Relaxed crystal structures

Mn3CTe (P-4m2), relaxed in r2SCAN:
{"group": "P-4m2", "cell": {"a": 4.261, "c": 4.279}, "sites": [["Mn", "1a", 0, 0, 0], ["Mn", "2g", 0, 0.5, 0.4729], ["C", "1d", 0, 0, 0.5], ["Te", "1b", 0.5, 0.5, 0]]}

Mn4Si (Pm-3m), relaxed in r2SCAN:
{"group": "Pm-3m", "cell": {"a": 4.496}, "sites": [["Mn", "1a", 0, 0, 0], ["Mn", "3c", 0, 0.5, 0.5], ["Si", "1b", 0.5, 0.5, 0.5]]}

YMn3C (Pm-3m), relaxed in r2SCAN:
{"group": "Pm-3m", "cell": {"a": 4.178}, "sites": [["Y", "1a", 0, 0, 0], ["Mn", "3c", 0, 0.5, 0.5], ["C", "1b", 0.5, 0.5, 0.5]]}

Mn3CAs (P-4m2), relaxed in r2SCAN:
{"group": "P-4m2", "cell": {"a": 4.06, "c": 4.095}, "sites": [["Mn", "1a", 0, 0, 0], ["Mn", "2g", 0, 0.5, 0.4531], ["C", "1d", 0, 0, 0.5], ["As", "1b", 0.5, 0.5, 0]]}

Mn4Be (Pm-3m), relaxed in r2SCAN:
{"group": "Pm-3m", "cell": {"a": 4.18}, "sites": [["Mn", "1a", 0, 0, 0], ["Mn", "3c", 0, 0.5, 0.5], ["Be", "1b", 0.5, 0.5, 0.5]]}
